Relaxed crystal structures

AgSiTe2 (P4/nmm), relaxed in r2SCAN+rVV10:
{"group": "P4/nmm", "origin": 2, "cell": {"a": 5.766, "c": 5.83}, "sites": [["Ag", "2a", 0.75, 0.25, 0], ["Si", "2c", 0.25, 0.25, 0.4717], ["Te", "2b", 0.75, 0.25, 0.5], ["Te", "2c", 0.25, 0.25, 0.0174]]}

AgSiTe2 (Pc), relaxed in r2SCAN+rVV10:
{"group": "Pc", "cell": {"a": 7.237, "b": 9.407, "c": 7.435, "beta": 110.71}, "sites": [["Ag", "2a", 0.35, 0.3721, 0.117], ["Ag", "2a", 0.9199, 0.3625, 0.9724], ["Si", "2a", 1.1427, 0.9677, -0.0669], ["Si", "2a", 0.0436, 0.7612, 1.0473], ["Te", "2a", 0.3636, 0.0918, 0.2416], ["Te", "2a", 0.3592, 0.6458, 0.2449], ["Te", "2a", 0.8521, 0.1222, 0.7401], ["Te", "2a", 0.8056, 0.6198, 0.7858]]}

AgSiTe2 (P-1), relaxed in r2SCAN+rVV10:
{"group": "P-1", "cell": {"a": 8.746, "b": 7.463, "c": 7.508, "alpha": 82.38, "beta": 70.86, "gamma": 90.8}, "sites": [["Ag", "2i", 0.1566, 0.4537, 0.377], ["Ag", "2i", 0.7179, 0.396, 0.0045], ["Si", "2i", 0.959, 0.9528, 0.1629], ["Si", "2i", 0.5893, 0.909, 0.055], ["Te", "2i", 0.1766, 0.0948, 0.2656], ["Te", "2i", 0.6848, 0.0897, 0.2745], ["Te", "2i", 0.9264, 0.616, 0.2272], ["Te", "2i", 0.4795, 0.6107, 0.2482]]}

AgSiTe2 (P21/c), relaxed in r2SCAN+rVV10:
{"group": "P2_1/c", "cell": {"a": 8.734, "b": 13.401, "c": 9.625, "beta": 123.03}, "sites": [["Ag", "4e", 0.8188, 0.2197, 0.1816], ["Ag", "4e", 0.6312, 0.1977, 0.818], ["Si", "4e", 0.0629, 0.0582, 0.1068], ["Si", "4e", 0.3885, 0.0531, 0.9957], ["Te", "4e", 0.9184, 1.0024, 0.2633], ["Te", "4e", 0.401, 0.0108, 0.2606], ["Te", "4e", 0.0196, 0.2374, 0.0276], ["Te", "4e", 0.4388, 0.2339, -0.0256]]}

AgSiTe2 (P-1), relaxed in r2SCAN+rVV10:
{"group": "P-1", "cell": {"a": 8.725, "b": 7.941, "c": 8.143, "alpha": 113.81, "beta": 99.3, "gamma": 105.71}, "sites": [["Ag", "2i", 0.3449, -0.0199, 0.3987], ["Ag", "2i", 0.1666, 0.6204, 0.0267], ["Si", "2i", 0.0382, 0.0525, 0.1615], ["Si", "2i", 0.6017, 0.9421, 0.0489], ["Te", "2i", 0.3454, 0.2707, 0.2576], ["Te", "2i", 0.8585, 0.2585, 0.2634], ["Te", "2i", 0.985, 0.7911, 0.2622], ["Te", "2i", 0.5117, 0.7392, 0.2072]]}

AgSiTe2 (P-1), relaxed in r2SCAN+rVV10:
{"group": "P-1", "cell": {"a": 8.737, "b": 8.064, "c": 9.651, "alpha": 57.8, "beta": 58.7, "gamma": 74.75}, "sites": [["Ag", "2i", 0.1658, 0.6099, 0.384], ["Ag", "2i", 0.6613, 0.3929, -0.0299], ["Si", "2i", 0.9358, 0.8949, 0.159], ["Si", "2i", 0.6057, 0.8927, 0.0488], ["Te", "2i", 0.0904, 0.0256, 0.2475], ["Te", "2i", 0.6074, -0.0088, 0.2602], ["Te", "2i", 0.9682, 0.5444, 0.2366], ["Te", "2i", 0.5304, 0.5383, 0.224]]}

AgSiTe2 (P-1), relaxed in r2SCAN+rVV10:
{"group": "P-1", "cell": {"a": 4.648, "b": 8.141, "c": 7.888, "alpha": 60.01, "beta": 86.89, "gamma": 101.3}, "sites": [["Ag", "2i", 0.7208, 0.41, 0.9783], ["Si", "2i", 0.2369, 0.1108, 0.9414], ["Te", "2i", 0.4667, -0.0111, 0.2579], ["Te", "2i", 0.2448, 0.4642, 0.7396]]}

AgSiTe2 (P21/c), no spin, relaxed in r2SCAN+rVV10:
{"group": "P2_1/c", "cell": {"a": 7.271, "b": 18.798, "c": 7.424, "beta": 111.02}, "sites": [["Ag", "4e", 0.8696, 0.9391, 0.698], ["Ag", "4e", 0.2948, 0.9303, 0.8456], ["Si", "4e", 0.9303, 0.2343, 0.8326], ["Si", "4e", 0.03, 0.1303, 0.7223], ["Te", "4e", 0.2167, 0.3143, 0.0227], ["Te", "4e", 0.2634, 0.062, 0.995], ["Te", "4e", 0.7042, 0.2921, 0.5195], ["Te", "4e", 0.719, 0.0683, 0.5322]]}

AgSiTe2 (P21/c), relaxed in r2SCAN+rVV10:
{"group": "P2_1/c", "cell": {"a": 8.742, "b": 13.627, "c": 9.099, "beta": 114.73}, "sites": [["Ag", "4e", 0.3668, 0.2063, 0.1778], ["Ag", "4e", 0.1845, 0.1902, 0.8263], ["Si", "4e", 0.048, 0.0564, 0.1057], ["Si", "4e", 0.6061, 0.0532, 0.9953], ["Te", "4e", 0.3513, 0.9966, 0.2584], ["Te", "4e", 0.8663, 0.0131, 0.2554], ["Te", "4e", 0.0003, 0.2294, 0.0123], ["Te", "4e", 0.5483, 0.2315, -0.0036]]}

AgSiTe2 (P43212), relaxed in r2SCAN+rVV10:
{"group": "P4_32_12", "cell": {"a": 12.952, "c": 11.255}, "sites": [["Ag", "8b", 0.0172, 0.4587, 0.345], ["Ag", "8b", 0.1556, 0.6592, 0.9345], ["Si", "8b", 0.0645, 0.1796, 0.4566], ["Si", "8b", 0.0918, 0.8103, 0.683], ["Te", "8b", 0.0928, 0.1417, 0.2361], ["Te", "8b", 0.1225, 0.3661, 0.9379], ["Te", "8b", 0.1249, 0.3526, 0.5219], ["Te", "8b", 0.1208, 0.8603, 0.0212]]}
